Relaxed structures from a DFT study of Ti at the Σ11 (113)[1-10] symmetric tilt grain boundary in fcc Cu

They can include metastable forms and reference structures, such as a clean host or a free molecule. Learned potentials proposed many of the starting structures, and made any amorphous part.

A bicrystal and its third vector (Cu175Ti), relaxed in r2SCAN:
176
Lattice="5.0567 -8.3857 0 5.0567 8.3857 0 0.0001 0 24.063" pbc="T T T"
Cu 5.702 -6.26 0
Cu 1.91 -2.069 0
Cu 4.439 -2.07 0
Cu 6.966 -2.07 0
Cu 3.174 2.124 0
Cu 5.702 2.123 0
Cu 8.231 2.124 0
Cu 4.438 6.317 0
Cu 3.175 -3.989 1.196
Cu 5.702 -3.987 1.197
Cu 1.909 0.206 1.196
Cu 4.434 0.205 1.194
Cu 6.97 0.205 1.194
Cu 9.496 0.206 1.196
Cu 3.173 4.397 1.196
Cu 5.702 4.397 1.196
Cu 4.438 -5.905 2.205
Cu 3.175 -1.713 2.204
Cu 5.702 -1.711 2.206
Cu 8.23 -1.713 2.204
Cu 1.91 2.481 2.205
Cu 4.437 2.479 2.206
Cu 6.967 2.479 2.206
Cu 5.702 6.671 2.205
Cu 4.439 -3.615 3.332
Cu 6.966 -3.615 3.332
Cu 0.646 0.576 3.329
Cu 3.174 0.574 3.331
Cu 5.702 0.576 3.318
Cu 8.231 0.574 3.331
Cu 4.436 4.768 3.329
Cu 6.969 4.768 3.329
Cu 5.702 -5.529 4.377
Cu 1.91 -1.338 4.374
Cu 4.439 -1.336 4.378
Cu 6.965 -1.336 4.378
Cu 3.172 2.856 4.378
Cu 5.702 2.858 4.376
Cu 8.233 2.856 4.378
Cu 4.438 7.047 4.374
Cu 3.176 -3.237 5.477
Cu 5.702 -3.241 5.482
Cu 1.909 0.953 5.475
Cu 4.444 0.955 5.466
Cu 6.961 0.955 5.466
Cu 9.496 0.953 5.475
Cu 3.172 5.148 5.477
Cu 5.702 5.146 5.474
Cu 4.437 -5.145 6.54
Cu 6.967 -5.146 6.54
Cu 0.646 -0.959 6.529
Cu 3.177 -0.955 6.534
Cu 5.702 -0.957 6.538
Cu 8.227 -0.955 6.534
Cu 4.438 3.238 6.534
Cu 6.966 3.238 6.534
Cu 5.702 -7.045 7.623
Cu 1.912 -2.859 7.631
Cu 4.44 -2.855 7.644
Cu 6.964 -2.855 7.644
Cu 3.185 1.332 7.615
Cu 5.702 1.329 7.632
Cu 8.22 1.332 7.616
Cu 4.436 5.527 7.631
Cu 3.17 -4.766 8.684
Cu 5.702 -4.77 8.697
Cu 1.909 -0.578 8.67
Cu 4.438 -0.575 8.693
Cu 6.967 -0.575 8.693
Cu 9.496 -0.578 8.67
Cu 3.178 3.619 8.684
Cu 5.702 3.604 8.678
Cu 4.425 -6.684 9.779
Cu 3.165 -2.466 9.811
Cu 5.702 -2.476 9.82
Cu 8.24 -2.466 9.811
Cu 1.923 1.702 9.779
Cu 4.444 1.712 9.809
Cu 6.96 1.712 9.809
Cu 5.702 5.872 9.788
Cu 4.426 -4.392 10.827
Cu 6.978 -4.392 10.827
Cu 0.646 -0.277 10.803
Cu 3.16 -0.191 10.836
Cu 5.702 -0.206 10.834
Cu 8.244 -0.191 10.836
Cu 4.446 3.99 10.827
Cu 6.959 3.99 10.827
Ti 5.702 -6.405 12.032
Cu 1.91 -2.139 12.032
Cu 4.433 -2.116 12.032
Cu 6.972 -2.116 12.032
Cu 3.217 2.095 12.032
Cu 5.702 2.061 12.032
Cu 8.188 2.095 12.032
Cu 4.438 6.247 12.032
Cu 4.427 -4.392 13.236
Cu 6.978 -4.392 13.236
Cu 3.16 -0.191 13.228
Cu 5.702 -0.206 13.23
Cu 8.245 -0.191 13.228
Cu 4.446 3.99 13.237
Cu 6.959 3.99 13.237
Cu 0.646 -0.277 13.26
Cu 5.702 -2.476 14.243
Cu 4.425 -6.684 14.284
Cu 3.165 -2.466 14.252
Cu 8.24 -2.466 14.253
Cu 1.923 1.702 14.284
Cu 4.445 1.712 14.254
Cu 6.96 1.712 14.254
Cu 5.703 5.872 14.275
Cu 3.17 -4.766 15.38
Cu 5.702 -4.77 15.366
Cu 1.909 -0.578 15.394
Cu 4.438 -0.575 15.37
Cu 6.967 -0.575 15.37
Cu 9.496 -0.578 15.394
Cu 3.178 3.619 15.38
Cu 5.702 3.604 15.386
Cu 5.703 -7.045 16.441
Cu 1.912 -2.859 16.432
Cu 4.441 -2.855 16.419
Cu 6.964 -2.855 16.419
Cu 3.185 1.332 16.448
Cu 5.703 1.329 16.432
Cu 8.22 1.332 16.448
Cu 4.436 5.527 16.432
Cu 4.438 -5.145 17.524
Cu 6.968 -5.145 17.524
Cu 0.646 -0.958 17.534
Cu 3.178 -0.955 17.53
Cu 5.703 -0.957 17.526
Cu 8.228 -0.955 17.53
Cu 4.438 3.238 17.529
Cu 6.967 3.238 17.529
Cu 3.176 -3.237 18.586
Cu 5.703 -3.241 18.581
Cu 1.909 0.953 18.589
Cu 4.444 0.955 18.598
Cu 6.961 0.955 18.598
Cu 9.496 0.953 18.589
Cu 3.172 5.148 18.586
Cu 5.703 5.146 18.59
Cu 5.703 -5.529 19.687
Cu 1.911 -1.338 19.69
Cu 4.44 -1.336 19.685
Cu 6.966 -1.336 19.685
Cu 3.172 2.856 19.686
Cu 5.703 2.858 19.687
Cu 8.233 2.856 19.686
Cu 4.438 7.047 19.69
Cu 4.439 -3.615 20.732
Cu 6.966 -3.615 20.732
Cu 0.646 0.576 20.734
Cu 3.174 0.574 20.733
Cu 5.703 0.576 20.745
Cu 8.231 0.574 20.733
Cu 4.436 4.768 20.735
Cu 6.969 4.768 20.735
Cu 4.438 -5.905 21.858
Cu 3.175 -1.713 21.86
Cu 5.703 -1.711 21.857
Cu 8.23 -1.713 21.86
Cu 1.91 2.481 21.858
Cu 4.438 2.479 21.857
Cu 6.968 2.479 21.857
Cu 5.703 6.671 21.859
Cu 3.175 -3.989 22.868
Cu 5.703 -3.987 22.866
Cu 1.909 0.206 22.867
Cu 4.435 0.205 22.869
Cu 6.971 0.205 22.869
Cu 9.496 0.206 22.867
Cu 3.173 4.397 22.868
Cu 5.703 4.397 22.867

A bicrystal and its third vector (Cu65Ti), relaxed in r2SCAN:
66
Lattice="3.7926 -4.1928 -0.0001 3.7926 4.1928 -0.0001 -0.0007 0 24.1901" pbc="T T T"
Cu 1.905 -2.066 0.001
Cu 4.43 -2.066 0.001
Cu 3.163 2.127 0.001
Cu 1.898 0.207 1.198
Cu 4.428 0.207 1.197
Cu 6.958 0.207 1.198
Cu 3.166 -1.711 2.211
Cu 5.692 -1.712 2.211
Cu 4.429 2.479 2.21
Cu 0.636 0.575 3.34
Cu 3.162 0.577 3.333
Cu 5.695 0.577 3.333
Cu 1.902 -1.335 4.389
Cu 4.429 -1.337 4.389
Cu 3.162 2.858 4.389
Cu 3.163 -3.237 5.492
Cu 1.901 0.956 5.492
Cu 4.429 0.951 5.473
Cu 4.429 3.235 6.548
Cu 3.167 -0.951 6.56
Cu 5.69 -0.951 6.559
Cu 4.429 -2.863 7.648
Cu 3.172 1.336 7.643
Cu 5.686 1.336 7.643
Cu 1.899 -0.577 8.708
Cu 4.429 -0.577 8.723
Cu 6.959 -0.577 8.708
Cu 3.158 -2.474 9.818
Cu 1.909 1.719 9.819
Cu 4.429 1.686 9.831
Cu 0.636 -0.255 10.852
Cu 3.143 -0.19 10.886
Cu 5.715 -0.189 10.886
Ti 4.43 -2.191 12.095
Cu 3.188 2.08 12.096
Cu 5.673 2.079 12.096
Cu 0.639 -0.255 13.34
Cu 3.146 -0.19 13.306
Cu 5.719 -0.19 13.305
Cu 3.16 -2.474 14.373
Cu 1.911 1.719 14.373
Cu 4.431 1.686 14.36
Cu 1.901 -0.577 15.484
Cu 4.432 -0.577 15.469
Cu 6.961 -0.577 15.483
Cu 4.431 -2.863 16.543
Cu 3.174 1.336 16.548
Cu 5.688 1.336 16.549
Cu 3.169 -0.951 17.632
Cu 5.692 -0.951 17.632
Cu 4.431 3.235 17.643
Cu 3.166 -3.237 18.699
Cu 1.904 0.956 18.699
Cu 4.431 0.951 18.718
Cu 1.904 -1.335 19.802
Cu 4.431 -1.337 19.802
Cu 3.164 2.858 19.802
Cu 0.638 0.575 20.851
Cu 3.164 0.577 20.858
Cu 5.697 0.577 20.858
Cu 3.167 -1.711 21.98
Cu 5.694 -1.711 21.98
Cu 4.43 2.479 21.981
Cu 1.901 0.207 22.993
Cu 4.431 0.207 22.995
Cu 6.962 0.207 22.993

A bicrystal and its third vector (Cu43Ti), relaxed in r2SCAN:
44
Lattice="5.0567 0 0.0001 -1.2642 4.1928 0 0.0006 -0.0001 24.2038" pbc="T T T"
Cu 0.641 2.12 0
Cu 3.173 2.12 0
Cu 1.909 0.199 1.194
Cu 4.433 0.2 1.197
Cu -0.622 2.476 2.212
Cu 1.905 2.475 2.206
Cu 0.644 0.571 3.325
Cu 3.169 0.573 3.334
Cu 0.642 2.856 4.385
Cu 3.168 2.854 4.383
Cu 1.9 0.954 5.476
Cu 4.439 0.953 5.473
Cu -0.622 3.241 6.546
Cu 1.904 3.24 6.547
Cu 0.642 1.34 7.642
Cu 3.168 1.335 7.613
Cu 0.645 3.628 8.709
Cu 3.164 3.611 8.691
Cu 1.908 1.731 9.822
Cu 4.426 1.687 9.784
Cu -0.623 3.925 10.843
Cu 1.9 4.038 10.891
Ti 0.62 1.953 12.102
Cu 3.151 2.154 12.102
Cu 1.901 4.038 13.313
Cu -0.622 3.925 13.361
Cu 1.909 1.731 14.383
Cu 4.426 1.687 14.42
Cu 0.646 3.628 15.495
Cu 3.165 3.611 15.513
Cu 0.643 1.34 16.562
Cu 3.169 1.335 16.591
Cu -0.621 3.241 17.658
Cu 1.905 3.24 17.657
Cu 1.901 0.954 18.728
Cu 4.44 0.953 18.732
Cu 0.643 2.856 19.819
Cu 3.169 2.853 19.822
Cu 0.645 0.57 20.879
Cu 3.17 0.573 20.87
Cu -0.62 2.475 21.992
Cu 1.906 2.475 21.999
Cu 1.91 0.199 23.01
Cu 4.434 0.2 23.007
